Relaxed surfaces of Sr16Au28Ag (P2/m)

Miller indices refer to the conventional cell with roughly a = 8.2 Å, b = 4.7 Å, c = 29.5 Å, beta = 95.5°. A slab's termination, or an adsorbate's site, needn't be the most stable one. Unless it was free, the lattice is the bulk crystal's, which may come from another functional.

A (001) slab (2 Ag, 56 Au and 32 Sr atoms), relaxed in r2SCAN+rVV10:
90
Lattice="8.2172 0 0 0 9.481 0 0 0 44.6146" pbc="T T F"
Ag 5.519 0 7.881
Sr 0.196 0 9.373
Sr 3.95 2.391 9.361
Sr 0.17 4.741 9.401
Sr 3.95 7.09 9.361
Au 5.489 0 10.787
Au 6.872 2.382 10.894
Au 5.47 4.741 10.872
Au 6.872 7.099 10.894
Au 1.362 2.363 11.338
Au 1.362 7.118 11.338
Au 2.779 0 11.368
Au 2.77 4.741 11.362
Sr 7.922 0 13.037
Sr 4.409 2.349 13.038
Sr 7.931 4.741 13.046
Sr 4.409 7.132 13.038
Au 2.765 0 14.517
Au 1.351 2.371 14.502
Au 2.773 4.741 14.479
Au 1.351 7.11 14.502
Au 5.45 0 15.22
Au 6.885 2.37 15.198
Au 5.449 4.741 15.191
Au 6.885 7.111 15.198
Sr 0.33 0 16.739
Sr 3.782 2.376 16.737
Sr 0.335 4.741 16.736
Sr 3.782 7.105 16.737
Au 6.878 2.369 18.249
Au 5.455 4.741 18.246
Au 6.878 7.112 18.249
Au 5.447 0 18.254
Au 2.769 0 18.927
Au 1.342 2.371 18.927
Au 2.772 4.741 18.926
Au 1.342 7.11 18.927
Sr 7.89 0 20.447
Sr 4.439 2.371 20.448
Sr 7.89 4.741 20.449
Sr 4.439 7.11 20.448
Au 2.768 0 21.973
Au 1.341 2.37 21.974
Au 2.769 4.741 21.973
Au 1.341 7.111 21.974
Au 5.449 0 22.641
Au 6.877 2.37 22.641
Au 5.449 4.741 22.642
Au 6.877 7.111 22.641
Sr 0.327 0 24.166
Sr 3.779 2.369 24.167
Sr 0.327 4.741 24.168
Sr 3.779 7.112 24.167
Au 5.445 0 25.688
Au 6.876 2.37 25.687
Au 5.449 4.741 25.688
Au 6.876 7.111 25.687
Au 2.762 0 26.368
Au 1.339 2.372 26.366
Au 2.77 4.741 26.361
Au 1.339 7.109 26.366
Sr 7.882 0 27.878
Sr 4.435 2.364 27.878
Sr 7.887 4.741 27.876
Sr 4.435 7.117 27.878
Au 2.768 0 29.424
Au 1.332 2.371 29.416
Au 2.767 4.741 29.394
Au 1.332 7.11 29.416
Au 5.444 0 30.136
Au 6.867 2.37 30.113
Au 5.453 4.741 30.097
Au 6.867 7.111 30.113
Sr 0.286 0 31.569
Sr 3.808 2.392 31.576
Sr 0.295 4.741 31.578
Sr 3.808 7.089 31.576
Au 5.438 4.741 33.247
Au 5.448 0 33.252
Au 6.855 2.377 33.277
Au 6.855 7.104 33.277
Au 2.747 0 33.742
Au 1.345 2.358 33.72
Au 1.345 7.123 33.72
Au 2.728 4.741 33.828
Sr 8.047 0 35.214
Sr 8.021 4.741 35.242
Sr 4.267 2.35 35.254
Sr 4.267 7.131 35.254
Ag 2.698 4.741 36.733

A (213) slab (4 Ag, 112 Au and 64 Sr atoms), relaxed in r2SCAN+rVV10:
180
Lattice="12.5464 0 0 -3.7188 31.4071 0 0 0 26.084" pbc="T T F"
Au 4.109 15.041 7.937
Sr 9.743 16.622 7.875
Au -1.116 11.598 8.039
Au 6.778 15.78 8.008
Au 7.915 3.631 8.127
Au 3.405 7.629 8.079
Sr 1.84 12.766 8.115
Au 0.66 7.236 8.237
Sr 6.368 8.872 8.244
Au 8.688 11.29 8.206
Au 0.654 27.054 8.242
Au 8.709 31.031 8.18
Au 5.173 3.247 8.294
Sr 10.876 4.861 8.294
Au 5.199 22.941 8.3
Sr 2.839 0.866 8.352
Au -2.089 26.65 8.402
Sr 3.625 28.274 8.41
Au 5.966 30.653 8.352
Au 2.45 22.641 8.536
Sr 8.093 24.277 8.454
Sr 0.063 20.477 8.6
Ag 7.195 18.5 8.839
Au 3.6 10.357 8.934
Au -0.941 14.346 8.857
Au 0.068 2.374 9.027
Au 8.107 6.38 8.969
Sr 10.461 8.657 9.138
Sr 5.935 12.686 9.099
Sr 1.489 16.429 9.056
Au 5.347 25.753 9.116
Au 0.858 29.794 9.084
Sr 6.943 0.673 9.246
Sr 2.436 4.667 9.191
Au 8.812 14.101 9.313
Au 9.876 21.899 9.267
Sr 7.724 28.074 9.3
Au 5.365 6.089 9.408
Au 0.851 10.05 9.358
Sr 4.252 20.007 9.4
Sr -0.292 24.125 9.384
Au 9.868 2.088 9.458
Au 7.168 21.323 9.548
Au -1.889 29.485 9.51
Au 2.609 25.496 9.565
Au 3.541 14.627 10.643
Au 8.006 10.36 10.706
Au 4.472 2.353 10.812
Au -0.037 6.357 10.762
Sr 6.449 15.984 10.944
Au -2.794 25.747 10.916
Au 5.258 29.754 10.864
Sr 10.866 11.866 11.026
Au 0.841 14.045 11.011
Au 1.761 21.626 11.024
Sr 7.351 3.907 11.106
Sr 2.845 7.895 11.061
Au 5.293 10.211 11.13
Au 1.752 2.185 11.228
Au 9.79 6.184 11.175
Sr 0.092 27.325 11.222
Sr 8.135 31.315 11.157
Sr 9.103 19.434 11.26
Sr 4.57 23.296 11.254
Au 7.03 25.576 11.323
Au 2.54 29.592 11.286
Au -0.976 21.548 11.441
Ag 3.51 17.422 11.556
Sr 10.548 15.383 11.793
Au 4.483 5.222 11.907
Au -0.023 9.224 11.868
Au 8.02 13.309 11.87
Au 8.988 1.224 11.959
Sr 6.9 7.498 12.032
Sr 2.423 11.487 11.964
Au -2.778 28.633 12.012
Sr 11.406 3.503 12.088
Au 6.223 20.653 12.077
Au 1.724 24.607 12.056
Sr -0.354 30.914 12.141
Au 5.277 13.117 12.203
Sr 4.149 26.907 12.191
Au 1.76 5.002 12.339
Au 9.8 9.004 12.293
Sr 8.657 22.928 12.279
Au 6.267 1.007 12.398
Au 7.05 28.403 12.446
Sr 0.657 18.855 12.461
Au 3.556 20.123 12.505
Au -0.994 24.41 12.508
Au 8.942 5.284 13.638
Au 4.44 9.276 13.576
Au -0.11 13.563 13.579
Sr 2.789 14.831 13.623
Au 0.897 1.273 13.686
Au 1.686 28.684 13.745
Sr 7.335 10.759 13.805
Au 6.192 24.683 13.791
Sr 3.8 2.772 13.943
Sr -0.704 6.779 13.893
Au -1.831 20.57 13.881
Au 1.721 9.079 14.028
Au 9.769 13.033 14.007
Sr 4.586 30.183 13.996
Au 10.723 1.055 14.125
Au 6.223 5.054 14.072
Sr 1.023 22.2 14.12
Sr 9.092 26.189 14.052
Au 7.972 20.378 14.214
Au 3.469 24.462 14.216
Au -1.037 28.465 14.177
Sr 5.445 18.304 14.291
Ag -0.064 16.264 14.528
Au 4.422 12.139 14.643
Au 0.906 4.094 14.798
Au 8.962 8.111 14.761
Sr -1.125 10.39 14.83
Sr 6.889 14.253 14.824
Au 5.413 0.094 14.856
Sr 7.858 2.371 14.927
Sr 3.354 6.361 14.862
Au 6.202 27.502 14.909
Au -1.847 23.475 14.954
Sr 0.601 25.791 15.023
Sr 8.641 29.779 14.978
Au 1.684 12.061 15.06
Sr 9.543 17.703 15.141
Au 2.605 19.641 15.073
Sr 5.126 21.821 15.058
Au 10.735 3.932 15.22
Au 6.239 7.939 15.168
Au 3.483 27.329 15.322
Au -1.026 31.333 15.272
Au -0.095 19.06 15.441
Au 7.986 23.326 15.378
Au 0.837 8.191 16.519
Au 8.824 12.364 16.536
Au 9.843 0.191 16.626
Au 5.334 4.201 16.574
Sr 3.738 9.562 16.701
Sr -0.806 13.68 16.684
Au 2.595 23.637 16.726
Au -1.919 27.597 16.676
Sr 0.222 1.606 16.838
Sr 8.268 5.612 16.784
Au 6.116 11.787 16.817
Au 7.18 19.586 16.771
Sr 5.531 25.029 16.946
Sr 1.01 29.019 16.893
Au 2.588 3.893 17
Au 10.645 7.933 16.968
Sr 1.957 17.257 17.028
Sr 10.057 21 16.985
Au -0.154 23.329 17.15
Au 7.885 27.307 17.115
Au 3.378 31.312 17.057
Ag 8.797 15.186 17.245
Au 4.387 19.34 17.227
Au 0.996 11.046 17.548
Sr 3.383 13.209 17.484
Sr 7.899 9.409 17.63
Sr 4.325 1.413 17.732
Au 10.026 3.033 17.732
Sr -0.179 5.412 17.674
Au 5.535 7.036 17.682
Au 2.791 6.633 17.842
Au 10.794 10.746 17.784
Sr -2.922 24.815 17.84
Au 2.786 26.451 17.847
Sr 5.116 28.825 17.79
Au -1.727 30.439 17.79
Au 7.283 2.655 17.904
Au 7.305 22.397 17.879
Sr 1.606 20.921 17.969
Au 4.562 22.088 18.045
Au 0.041 26.057 18.005
Au 8.077 30.055 17.957
Au 9.214 17.906 18.076
Au -0.663 18.645 18.148
Sr 6.25 17.065 18.209

A (103) slab (2 Ag, 56 Au and 32 Sr atoms), relaxed in r2SCAN+rVV10:
90
Lattice="4.7405 0 0 0 40.1779 0 0 0 28.0353" pbc="T T F"
Au 2.37 10.569 7.598
Sr 0 8.667 7.991
Sr 2.37 13.945 8.118
Au 0 11.74 8.348
Au 0 15.942 8.412
Sr 0 19.329 8.601
Au 2.37 21.39 8.883
Au 2.37 17.11 9.02
Sr 2.37 24.78 9.087
Au 0 26.861 9.346
Au 0 22.523 9.571
Sr 0 30.264 9.556
Au 2.37 32.343 9.826
Au 2.37 28.008 10.019
Sr 2.37 35.753 10.021
Au 0 37.83 10.302
Au 0 13.594 10.357
Sr 0 1.053 10.487
Au 0 33.503 10.476
Sr 2.37 11.104 10.693
Au 2.37 3.116 10.773
Au 2.37 19.13 10.841
Sr 2.37 6.403 10.965
Au 2.37 38.99 10.952
Ag 0 8.715 11.233
Au 0 24.626 11.307
Au 2.37 14.317 11.532
Sr 0 16.749 11.468
Au 0 4.198 11.63
Au 2.37 30.104 11.774
Au 0 19.965 11.938
Sr 2.37 22.278 11.974
Au 0 35.588 12.245
Au 2.37 25.464 12.419
Sr 0 27.762 12.437
Au 2.37 0.864 12.752
Au 0 30.94 12.894
Sr 2.37 33.247 12.904
Au 0 6.553 13.093
Au 2.37 36.435 13.356
Sr 0 38.744 13.384
Sr 0 13.73 13.639
Au 2.37 15.993 13.711
Au 0 1.791 13.802
Sr 2.37 4.067 13.895
Sr 2.37 19.187 14.14
Au 0 21.464 14.233
Au 2.37 7.262 14.324
Sr 0 9.525 14.396
Sr 0 24.688 14.652
Au 2.37 26.997 14.679
Au 0 16.702 14.942
Sr 2.37 30.185 15.131
Au 0 32.493 15.142
Au 2.37 22.39 15.283
Sr 0 35.67 15.598
Au 2.37 37.969 15.616
Au 0 27.845 15.79
Sr 2.37 0.977 16.061
Au 0 3.289 16.097
Au 2.37 33.328 16.261
Au 0 19.057 16.405
Au 2.37 8.938 16.503
Sr 0 6.506 16.567
Au 0 38.807 16.728
Ag 0 14.539 16.802
Sr 2.37 16.851 17.071
Au 2.37 24.442 17.083
Au 2.37 4.125 17.194
Sr 2.37 12.151 17.343
Au 2.37 20.138 17.262
Sr 0 22.201 17.549
Au 0 29.929 17.56
Au 0 9.66 17.678
Au 0 25.602 17.733
Sr 2.37 27.68 18.014
Au 2.37 35.425 18.017
Au 2.37 31.09 18.209
Au 0 0.732 18.464
Sr 0 33.168 18.479
Au 0 36.572 18.689
Sr 2.37 38.652 18.948
Au 2.37 6.145 19.015
Au 2.37 1.864 19.152
Sr 0 3.926 19.434
Au 0 7.312 19.623
Au 0 11.514 19.687
Sr 2.37 9.31 19.917
Sr 0 14.588 20.045
Au 2.37 12.686 20.437

A (10-3) slab (2 Ag, 56 Au and 32 Sr atoms), relaxed in r2SCAN+rVV10 with the first 30 atoms held:
90
Lattice="4.7405 0 0 0 36.4048 0 0 0 28.0862" pbc="T T F"
Sr 0 28.283 12.135
Au 2.37 11.771 12.175
Au 2.37 16.268 12.17
Au 2.37 2.971 12.263
Sr 0 5.242 12.575
Sr 0 14.078 12.618
Au 2.37 26.066 12.563
Au 2.37 30.644 12.627
Au 0 10.686 13.098
Sr 2.37 22.852 13.215
Au 0 33.952 13.301
Au 0 2.125 13.441
Sr 2.37 8.675 13.629
Au 0 20.643 13.644
Au 0 25.216 13.711
Sr 2.37 36.311 13.792
Sr 0 17.431 14.294
Au 2.37 28.512 14.386
Au 2.37 33.09 14.444
Au 2.37 15.205 14.727
Au 2.37 19.783 14.784
Sr 0 30.864 14.876
Sr 2.37 11.984 15.379
Sr 2.37 3.215 15.542
Au 0 23.079 15.46
Au 0 27.652 15.527
Au 0 9.765 15.73
Au 0 14.343 15.87
Sr 2.37 25.443 15.955
Au 0 1.204 16.073
Au 2.37 1.523 7.892
Sr 0 22.168 7.865
Au 2.37 33.515 8.016
Au 2.37 20.113 8.234
Au 2.37 24.692 8.276
Sr 0 35.662 8.256
Sr 2.37 16.784 8.798
Sr 2.37 7.908 9.024
Au 0 28.106 9.044
Au 0 32.541 8.994
Au 0 19.098 9.146
Au 0 14.755 9.317
Sr 2.37 30.262 9.307
Au 0 6.163 9.672
Sr 0 2.721 9.863
Sr 0 11.568 9.921
Au 2.37 27.036 9.939
Au 2.37 22.537 9.997
Au 2.37 4.921 10.315
Au 2.37 13.781 10.305
Au 2.37 0.468 10.439
Sr 0 24.922 10.474
Au 0 17.13 11.04
Au 0 21.738 11.134
Sr 2.37 33.683 11.111
Ag 0 8.479 11.279
Sr 2.37 19.505 11.478
Au 0 31.469 11.505
Au 0 36.05 11.512
Sr 0 6.668 16.625
Au 2.37 17.7 16.591
Au 2.37 22.268 16.598
Sr 0 34.214 16.576
Au 2.37 8.895 16.881
Au 2.37 0.189 17.049
Sr 0 20.042 16.981
Au 2.37 31.996 16.961
Au 0 12.226 17.595
Au 0 16.838 17.637
Sr 2.37 28.797 17.609
Ag 0 3.48 17.877
Au 0 26.683 18.148
Au 0 31.16 18.079
Sr 2.37 14.538 18.192
Au 2.37 11.321 18.614
Sr 0 23.452 18.786
Au 2.37 34.548 18.882
Au 2.37 7.136 18.997
Au 2.37 25.616 19.049
Au 2.37 21.159 19.099
Sr 0 9.36 19.211
Sr 0 0.365 19.273
Au 0 5.84 19.538
Sr 2.37 18.028 19.827
Au 0 29.02 19.818
Au 0 33.542 19.857
Sr 2.37 4.04 20.068
Au 0 20.174 20.074
Au 0 15.752 20.163
Sr 2.37 31.508 20.245

A (001) slab (1 Ag, 28 Au and 16 Sr atoms), relaxed in r2SCAN+rVV10 with the first 30 atoms held:
45
Lattice="4.7405 0 0 0 8.2172 0 0 0 42.9949" pbc="T T F"
Sr 2.37 4.432 13.02
Sr 0 7.896 13.053
Au 2.37 1.345 14.543
Au 0 2.769 14.509
Au 0 5.445 15.206
Au 2.37 6.877 15.215
Sr 0 0.335 16.743
Sr 2.37 3.783 16.736
Au 0 5.45 18.246
Au 2.37 6.878 18.262
Au 2.37 1.345 18.924
Au 0 2.773 18.933
Sr 2.37 4.435 20.451
Sr 0 7.892 20.45
Au 2.37 1.341 21.975
Au 0 2.769 21.972
Au 0 5.448 22.642
Au 2.37 6.876 22.64
Sr 0 0.325 24.164
Sr 2.37 3.782 24.164
Au 0 5.445 25.681
Au 2.37 6.872 25.691
Au 2.37 1.339 26.353
Au 0 2.767 26.368
Sr 2.37 4.434 27.879
Sr 0 7.883 27.871
Au 2.37 1.34 29.399
Au 0 2.772 29.409
Au 0 5.448 30.105
Au 2.37 6.872 30.072
Ag 0 5.539 7.879
Sr 2.37 3.951 9.345
Sr 0 0.192 9.401
Au 0 5.486 10.793
Au 2.37 6.885 10.933
Au 2.37 1.376 11.354
Au 0 2.779 11.405
Sr 0 0.287 31.561
Sr 2.37 3.813 31.567
Au 0 5.448 33.258
Au 2.37 6.868 33.259
Au 2.37 1.358 33.747
Au 0 2.742 33.753
Sr 2.37 4.273 35.223
Sr 0 8.043 35.219

A (11-3) slab (3 Ag, 84 Au and 48 Sr atoms), relaxed in r2SCAN+rVV10:
135
Lattice="9.4866 0 0 -0.1583 31.1658 0 0 0 28.4471" pbc="T T F"
Au 6.926 24.087 7.864
Au 2.25 23.545 8.075
Sr 4.404 26.087 8.529
Sr 0.043 26.15 8.752
Au 7.106 13.023 8.935
Au 4.689 1.091 9.054
Au 2.417 12.582 9.118
Au 2.237 20.785 9.088
Au 2.259 28.273 9.209
Au 0.083 0.626 9.256
Au 7.017 19.712 9.434
Sr 4.594 14.983 9.548
Au 6.979 27.809 9.47
Sr 2.208 3.157 9.644
Sr 0.202 15.06 9.741
Sr 9.067 22.524 9.685
Sr 7.295 3.231 9.882
Sr 4.81 22.604 9.999
Au 2.447 9.872 10.073
Au 9.325 29.056 10.249
Au 0.034 5.341 10.338
Ag 7.097 17.058 10.325
Au 7.185 8.958 10.401
Au 6.976 25.01 10.454
Au 4.765 4.945 10.556
Au 2.231 24.538 10.631
Au 4.574 28.413 10.683
Sr 9.238 11.487 10.776
Sr 6.714 30.773 10.92
Sr 4.371 19.006 10.976
Sr 5.016 11.605 11.067
Sr 0.092 19.222 11.153
Sr 2.46 30.89 11.242
Au 7.104 6.193 11.335
Au 7.133 14.3 11.382
Au 4.762 2.148 11.598
Au 2.392 13.715 11.617
Au 4.574 25.454 11.72
Au 0.023 1.707 11.773
Au 2.365 5.542 11.77
Au 6.982 21.081 11.816
Au 2.281 21.43 11.779
Sr 4.464 7.959 11.938
Au 9.312 24.873 11.898
Sr 0.279 8.06 12.264
Sr 1.942 27.336 12.323
Sr 7.229 27.427 12.589
Au 4.758 14.487 12.733
Au 2.385 10.476 12.755
Au 2.361 2.649 12.855
Au 7.156 10.029 12.94
Au -0.042 13.968 12.879
Au -0.109 29.826 12.924
Au 7.105 2.076 13.039
Au 9.331 21.979 12.951
Au 4.62 21.204 13.229
Au 4.584 29.295 13.281
Sr 9.218 4.528 13.461
Sr 2.145 16.313 13.453
Sr 7.324 16.485 13.583
Sr 6.703 23.901 13.621
Sr 5.015 4.624 13.685
Sr 2.475 23.954 13.81
Au 7.175 7.072 13.973
Au -0.005 11.093 13.952
Au 6.964 30.357 14.121
Au 4.738 10.444 14.166
Ag 4.67 18.443 14.224
Au 2.376 6.529 14.326
Au 4.602 26.443 14.281
Au 9.344 25.793 14.495
Au 2.164 29.814 14.474
Sr 6.864 12.932 14.637
Sr 4.483 1.096 14.762
Sr 2.636 12.985 14.826
Sr 2.015 20.401 14.864
Sr 0.279 1.192 14.986
Sr 7.194 20.573 14.995
Au 4.755 7.591 15.166
Au 4.719 15.682 15.218
Au 2.393 3.645 15.409
Au 9.449 7.06 15.523
Au 0.009 14.907 15.496
Au 2.183 26.857 15.507
Au 7.137 3.072 15.592
Au -0.105 22.918 15.568
Au 4.581 22.399 15.714
Au 6.954 26.41 15.692
Sr 2.11 9.459 15.858
Sr 7.397 9.55 16.124
Sr 9.06 28.827 16.183
Au 0.027 12.013 16.549
Sr 4.876 28.927 16.509
Au 2.357 15.805 16.631
Au 7.132 0.178 16.677
Au -0.011 4.013 16.675
Au 4.766 11.432 16.727
Au 7.058 15.456 16.668
Au 4.735 3.573 16.849
Au 6.947 23.171 16.83
Au 2.206 22.586 17.066
Au 2.236 30.693 17.112
Sr 6.879 5.996 17.205
Sr 9.248 17.664 17.294
Sr 4.323 25.282 17.38
Sr 2.625 6.113 17.527
Sr 4.968 17.88 17.471
Sr 0.101 25.399 17.672
Au 4.765 8.473 17.764
Au 7.109 12.348 17.816
Au 4.732 0.775 17.891
Au 2.363 11.876 17.993
Au 2.154 27.928 18.046
Au 9.464 0.38 18.109
Ag 2.242 19.828 18.122
Au 0.015 7.83 18.198
Sr 4.53 14.282 18.448
Au 6.892 27.014 18.374
Sr 2.203 2.49 18.565
Sr 9.137 21.827 18.706
Sr 7.29 2.563 18.803
Sr 0.273 14.362 18.762
Sr 4.746 21.903 18.899
Au 2.361 9.077 18.977
Au 2.323 17.175 19.013
Au 9.415 5.095 19.191
Au 7.081 8.613 19.238
Au 6.923 24.304 19.329
Au 4.809 4.629 19.393
Au 7.103 16.101 19.359
Au 2.233 23.863 19.512
Sr 9.297 10.736 19.695
Sr 4.935 10.799 19.918
Au 7.09 13.341 20.372
Au 2.413 12.799 20.583

A (10-3) slab (2 Ag, 56 Au and 32 Sr atoms), relaxed in r2SCAN+rVV10 with the first 45 atoms held:
90
Lattice="4.7405 0 0 0 36.4048 0 0 0 30.2453" pbc="T T F"
Sr 0 7.618 12.117
Au 2.37 27.456 12.108
Sr 0 16.454 12.161
Au 2.37 32.035 12.172
Au 2.37 18.725 12.473
Au 2.37 5.428 12.565
Au 2.37 9.925 12.561
Sr 0 29.818 12.6
Sr 2.37 2.214 13.213
Au 0 21.993 13.167
Au 0 26.592 13.245
Ag 0 13.299 13.447
Au 0 0.007 13.649
Au 0 4.606 13.728
Sr 2.37 24.385 13.682
Au 2.37 16.674 14.334
Au 2.37 21.17 14.329
Sr 0 33.186 14.294
Au 2.37 7.874 14.422
Sr 0 10.145 14.734
Au 2.37 30.968 14.722
Sr 0 18.981 14.777
Au 2.37 35.547 14.786
Au 0 15.589 15.257
Sr 2.37 27.755 15.374
Au 0 2.45 15.46
Au 0 7.028 15.6
Sr 2.37 13.578 15.788
Au 0 25.545 15.803
Au 0 30.119 15.87
Sr 2.37 4.809 15.951
Sr 0 22.334 16.453
Au 2.37 33.415 16.545
Au 2.37 1.588 16.603
Au 2.37 20.108 16.886
Au 2.37 24.686 16.943
Sr 0 35.767 17.036
Sr 2.37 16.887 17.538
Au 0 27.982 17.619
Sr 2.37 8.118 17.701
Au 0 32.555 17.686
Au 0 14.668 17.889
Au 0 19.246 18.029
Sr 2.37 30.345 18.114
Au 0 6.107 18.232
Sr 0 1.458 7.83
Au 2.37 35.816 8.219
Au 2.37 3.968 8.266
Sr 2.37 32.494 8.829
Au 0 34.842 9.176
Au 0 30.425 9.342
Au 2.37 6.262 9.933
Sr 0 27.101 9.906
Au 2.37 1.821 9.979
Au 2.37 29.441 10.241
Au 2.37 25.039 10.447
Sr 0 4.195 10.48
Sr 2.37 21.704 10.947
Au 0 32.838 11.031
Au 0 1.062 11.134
Sr 2.37 12.822 11.152
Au 0 24.026 11.338
Au 0 19.644 11.445
Sr 2.37 35.241 11.488
Au 0 11.05 11.779
Au 2.37 27.074 18.621
Sr 0 2.734 18.721
Sr 0 11.586 18.8
Au 2.37 22.697 18.812
Au 2.37 0.532 19.128
Au 2.37 13.85 19.064
Au 2.37 5.113 19.212
Sr 0 25.026 19.174
Au 0 21.674 19.679
Au 0 17.233 19.845
Sr 2.37 33.773 19.761
Ag 0 8.396 20.036
Sr 2.37 19.612 20.22
Au 0 36.121 20.25
Au 0 31.708 20.31
Au 2.37 16.301 20.792
Au 2.37 3.039 21.02
Au 2.37 12.052 21.145
Sr 0 5.266 21.427
Sr 0 14.301 21.352
Au 0 10.768 21.722
Au 0 2.065 22.036
Au 0 33.992 21.987
Sr 2.37 8.958 22.219
Sr 2.37 0.042 22.442

A (013) slab (3 Ag, 84 Au and 48 Sr atoms), relaxed in r2SCAN+rVV10:
135
Lattice="8.2172 0 0 -2.9304 32.4922 0 0 0 27.8935" pbc="T T F"
Sr 5.019 28.204 7.893
Au 5.355 6.642 7.965
Au 7.04 1.733 8.104
Sr 4.388 12.076 8.165
Au 5.284 18.047 8.281
Sr 0.947 23.929 8.297
Au 1.413 2.399 8.414
Au -0.178 29.806 8.396
Sr 0.209 7.662 8.558
Au 1.359 13.724 8.631
Au 2.528 30.288 8.639
Au 2.782 18.978 8.651
Sr 4.444 3.446 8.822
Sr -0.223 19.454 8.764
Au 3.812 25.516 8.82
Au 6.863 14.197 8.873
Au 5.518 9.304 8.98
Au -1.576 25.831 9.11
Au 2.737 9.729 9.337
Sr -2.555 31.739 9.351
Au 1.438 4.973 9.526
Sr 3.786 15.6 9.608
Ag 2.541 21.494 9.635
Au 5.457 0.469 9.916
Au 6.895 5.32 9.863
Sr 1.413 27.341 9.864
Sr -0.259 11.239 10.065
Au -1.331 16.857 10.19
Sr 5.506 22.973 10.286
Au 2.823 1.082 10.364
Au 1.38 17.409 10.481
Au -1.565 28.664 10.506
Sr 3.83 6.829 10.612
Au 2.745 12.624 10.761
Au 3.967 29.253 10.763
Au 2.58 24.097 10.886
Sr 7.901 2.491 11.033
Au 5.442 13.196 11.031
Sr 4.422 18.918 11.205
Au -0.117 24.764 11.205
Au 6.844 8.336 11.254
Au 1.326 8.797 11.499
Sr 0.882 30.647 11.451
Au 2.787 3.874 11.693
Sr 0.31 14.534 11.701
Sr 4.977 26.282 11.928
Au 5.451 4.397 11.987
Au 3.937 31.995 12.109
Sr 4.403 10.232 12.161
Au 1.329 0.064 12.433
Au 5.426 15.964 12.395
Sr 0.905 21.858 12.398
Sr 0.294 5.845 12.599
Au -0.171 27.606 12.641
Au 2.778 16.706 12.758
Au 1.345 11.552 12.884
Au 2.524 28.206 12.883
Sr 4.431 1.443 13.113
Au 6.877 12.159 13.144
Sr -0.248 17.741 13.197
Au 3.941 23.3 13.151
Au 5.447 7.222 13.361
Au -1.563 23.788 13.356
Au 2.746 7.794 13.65
Sr -2.624 29.574 13.56
Au 1.336 2.816 13.781
Sr 3.811 13.528 13.832
Ag 2.643 19.358 13.947
Au 6.881 3.409 14.113
Sr 1.476 25.189 14.061
Au 2.54 30.923 14.244
Sr -0.307 9.143 14.333
Au 6.85 14.929 14.537
Au -0.16 31.495 14.532
Au 1.346 15.417 14.742
Sr 5.535 20.976 14.697
Au -1.59 26.558 14.75
Sr 3.786 4.781 14.781
Au 2.763 10.511 15.01
Au 3.942 27.165 15.009
Au 2.509 22.011 15.136
Sr 7.923 0.379 15.294
Au 5.458 11.111 15.253
Au 6.888 6.161 15.46
Sr 4.382 16.858 15.495
Au -0.14 22.753 15.499
Sr 0.884 28.485 15.732
Au 1.35 6.721 15.784
Au 2.766 1.828 15.906
Sr 0.31 12.435 15.966
Au 5.43 2.351 16.2
Sr 4.976 24.183 16.193
Sr 4.405 8.07 16.442
Au 3.961 29.919 16.395
Au -1.558 30.381 16.64
Au 5.404 13.953 16.688
Sr 0.865 19.799 16.689
Sr 0.316 3.733 16.861
Au -0.155 25.521 16.863
Au 2.707 14.62 17.007
Au 1.32 9.463 17.13
Au 2.542 26.093 17.132
Sr 1.457 31.888 17.282
Au 6.851 10.053 17.387
Au 3.907 21.308 17.413
Au 5.394 5.143 17.529
Sr -0.219 15.743 17.608
Au -1.6 21.86 17.704
Sr 5.546 27.478 17.828
Au 1.322 0.904 18.03
Au 2.76 5.756 17.978
Sr 3.874 11.376 18.03
Ag 2.746 17.222 18.259
Sr 1.501 23.117 18.285
Au 6.779 1.252 18.368
Sr -0.376 6.978 18.543
Au 2.55 28.988 18.556
Au 6.862 12.886 18.784
Au -0.231 29.413 18.913
Au -1.576 24.52 19.02
Sr 3.774 2.779 19.072
Au 1.475 13.201 19.074
Sr 5.51 19.263 19.13
Au 2.505 19.739 19.242
Au 2.759 8.429 19.255
Au 3.928 24.992 19.263
Sr 5.077 31.055 19.335
Au 6.804 3.825 19.479
Au 5.465 8.911 19.497
Sr 4.339 14.788 19.597
Au 0.003 20.67 19.612
Sr 0.899 26.641 19.729
Au 1.177 4.491 19.79
Au -0.068 32.075 19.929
Sr 0.268 10.513 20.001
